Relaxed crystal structures

HfAu2 (I4/mmm), relaxed in r2SCAN+rVV10:
{"group": "I4/mmm", "cell": {"a": 3.534, "c": 8.695}, "sites": [["Au", "4e", 0, 0, 0.3323], ["Hf", "2a", 0, 0, 0]]}

Hf2Ag (I4/mmm), relaxed in r2SCAN+rVV10:
{"group": "I4/mmm", "cell": {"a": 3.193, "c": 11.88}, "sites": [["Hf", "4e", 0, 0, 0.3356], ["Ag", "2a", 0, 0, 0]]}

Hf2Pb (I4/mmm), relaxed in r2SCAN+rVV10:
{"group": "I4/mmm", "cell": {"a": 3.684, "c": 9.783}, "sites": [["Hf", "4e", 0, 0, 0.3344], ["Pb", "2a", 0, 0, 0]]}

Hf2Bi (I4/mmm), relaxed in r2SCAN+rVV10:
{"group": "I4/mmm", "cell": {"a": 3.737, "c": 9.679}, "sites": [["Hf", "4e", 0, 0, 0.3352], ["Bi", "2a", 0, 0, 0]]}

Zr2Bi (I4/mmm), relaxed in r2SCAN+rVV10:
{"group": "I4/mmm", "cell": {"a": 3.8, "c": 9.686}, "sites": [["Zr", "4e", 0, 0, 0.3369], ["Bi", "2a", 0, 0, 0]]}

Hf2Sb (I4/mmm), relaxed in r2SCAN+rVV10:
{"group": "I4/mmm", "cell": {"a": 3.682, "c": 9.487}, "sites": [["Hf", "4e", 0, 0, 0.3377], ["Sb", "2a", 0, 0, 0]]}

Hf2Te (I4/mmm), relaxed in r2SCAN+rVV10:
{"group": "I4/mmm", "cell": {"a": 3.686, "c": 9.504}, "sites": [["Hf", "4e", 0, 0, 0.3348], ["Te", "2a", 0, 0, 0]]}

WGe2 (I4/mmm), relaxed in r2SCAN+rVV10:
{"group": "I4/mmm", "cell": {"a": 3.314, "c": 8.159}, "sites": [["Ge", "4e", 0, 0, 0.3375], ["W", "2a", 0, 0, 0]]}
